Relaxed surfaces of BiMoClO4 (Pca21)

Miller indices refer to the conventional cell with roughly a = 5.5 Å, b = 15.2 Å, c = 5.5 Å. A slab's termination, or an adsorbate's site, needn't be the most stable one. Unless it was free, the lattice is the bulk crystal's, which may come from another functional.

A (010) slab (4 Bi, 4 Cl, 4 Mo and 16 O atoms), relaxed in r2SCAN+rVV10:
28
Lattice="5.4831 0 0 0 5.4665 0 0 0 27.0573" pbc="T T F"
Cl 2.874 2.209 7.309
Cl 5.351 4.943 7.309
O 1.014 1.44 9.372
O 1.728 4.173 9.372
Mo 5.443 0.074 9.518
Mo 2.781 2.807 9.518
O 3.882 0.856 9.709
O 4.342 3.59 9.709
O 2.445 2.378 11.284
O 0.297 5.111 11.284
Bi 2.633 0.128 12.268
Bi 0.108 2.862 12.268
O 1.322 1.322 13.549
O 4.063 1.322 13.508
O 1.42 4.055 13.549
O 4.162 4.055 13.508
Bi 5.375 0.128 14.789
Bi 2.85 2.862 14.789
O 5.186 2.378 15.773
O 3.039 5.111 15.773
O 1.141 0.856 17.348
O 1.601 3.59 17.348
Mo 2.702 0.074 17.54
Mo 0.04 2.807 17.54
O 3.755 1.44 17.685
O 4.469 4.173 17.685
Cl 0.132 2.209 19.749
Cl 2.609 4.943 19.749

A (010) slab (8 Bi, 8 Cl, 8 Mo and 32 O atoms), relaxed in r2SCAN+rVV10 with the first 32 atoms held:
56
Lattice="5.4831 0 0 0 5.4665 0 0 0 41.9932" pbc="T T F"
O 1.32 1.331 13.547
O 4.062 1.331 13.51
O 1.421 4.065 13.547
O 4.163 4.065 13.51
Bi 5.372 0.14 14.791
Bi 2.852 2.873 14.791
O 5.181 2.377 15.792
O 3.044 5.11 15.792
O 1.144 0.855 17.365
O 1.597 3.588 17.365
Mo 2.702 0.07 17.559
Mo 0.039 2.803 17.559
O 3.757 1.432 17.71
O 4.467 4.165 17.71
Cl 0.139 2.204 19.767
Cl 2.603 4.937 19.767
Cl 2.881 2.204 22.226
Cl 5.344 4.937 22.226
O 1.016 1.432 24.283
O 1.726 4.165 24.283
Mo 5.444 0.07 24.434
Mo 2.781 2.803 24.434
O 3.886 0.855 24.628
O 4.339 3.588 24.628
O 2.439 2.377 26.201
O 0.302 5.11 26.201
Bi 2.631 0.14 27.202
Bi 0.111 2.873 27.202
O 4.062 1.331 28.446
O 4.163 4.065 28.446
O 1.32 1.331 28.483
O 1.421 4.065 28.483
Cl 2.872 2.221 7.307
Cl 5.353 4.954 7.307
O 1.013 1.452 9.372
O 1.729 4.185 9.372
Mo 5.443 0.085 9.517
Mo 2.781 2.819 9.517
O 3.882 0.867 9.706
O 4.343 3.601 9.706
O 2.445 2.391 11.284
O 0.296 5.124 11.284
Bi 2.632 0.133 12.268
Bi 0.11 2.867 12.268
Bi 5.373 0.133 29.725
Bi 2.851 2.867 29.725
O 5.187 2.391 30.709
O 3.038 5.124 30.709
O 1.14 0.867 32.287
O 1.601 3.601 32.287
Mo 2.702 0.085 32.476
Mo 0.04 2.819 32.476
O 3.755 1.452 32.621
O 4.47 4.185 32.621
Cl 0.13 2.221 34.686
Cl 2.612 4.954 34.686
